Crystal record: LiBaSrO6At (F-43m)

LiBaSrO6At was derived from NaBa2O6At (Fm-3m; itself a constructed crystal) by replacing 50% of the Ba by Sr in an ordered pattern, then replacing Na by Li.

We optimised the atoms and lattice with plane-wave PBEsol in VASP, keeping the symmetry. For comparison we relaxed it with the hybrid HSE06 (VASP), the machine-learned potential PET-MAD-S 1.6 and r2SCAN (VASP).

Computing times, on virtual CPUs of a shared Intel Xeon server
Method | k-points | One run
PBEsol (VASP) | 5×5×5 | 51 s on 1 CPU
r2SCAN (VASP) | 5×5×5 | 1.7 min on 1 CPU
MN15-L (VASP) | 5×5×5 | 16 min on 1 CPU
DD-PBE0 (VASP) | 3×3×3 | 2.2 min on 4 CPUs
HSE06 (VASP) | 3×3×3 | 3 min on 8 CPUs
PET-MAD-S 1.6 | n/a | under 1 s on 1 CPU
One run is the wall time to compute the 10-atom cell from scratch, at fixed geometry with those k-points, plus any analysis of its bands, orbitals and charges, which differs between methods. One run of DD-PBE0 (VASP) leaves out the run for its permittivity. Semilocal runs correct the energies, forces and stresses of HSE06 (VASP) for a coarse k-mesh, and a single run's time leaves them out.

Spin-orbit coupling splits the 6p bands of At by 2 eV or more, so the gaps, masses and densities of states of a method without it are rough. The HSE06 k-mesh is coarse, which can put its gap about 0.05 eV off.

The crystal is cubic (F-43m). Its primitive cell in extended XYZ format, in Å:
10
Lattice="4.081 2.8857 2.8857 4.081 2.8857 -2.8857 0 5.7714 0" pbc="T T T"
O 4.081 4.368 1.404
O 4.081 7.175 -1.404
O 4.081 4.368 -1.404
O 4.081 7.175 1.404
O 2.096 5.771 0
O 6.066 5.771 0
Li 0 0 0
Sr 2.041 2.886 0
Ba 6.122 8.657 0
At 4.081 5.771 0

Li has 6 O at 2.10 Å; At has 6 O at 1.99 Å.

Property | PBEsol | HSE06 | PET-MAD-S 1.6 | r2SCAN
Band gap (eV) | 0.85 | 2.72 | n/a | 1.42
Formation energy (eV/atom) | −1.850 | −1.763 | n/a | −1.955
Volume per atom (Å³) | 13.59 | 13.76 | 13.81 | 13.78
Bulk modulus (GPa) | 85 | n/a | 86 | n/a
Harmonic-mean electron mass (m_e) | 0.462 | 0.537 | n/a | 0.540
Harmonic-mean hole mass (m_e) | n/a | n/a | n/a | 1.32
Shear modulus (GPa) | 49 | n/a | 64 | n/a

In PBEsol the gap is direct; the valence edge is mainly O p; the conduction edge is mainly O p and At s.

At 0 K, PBEsol finds it unstable, with imaginary vibration at the zone centre (down to 99i cm⁻¹).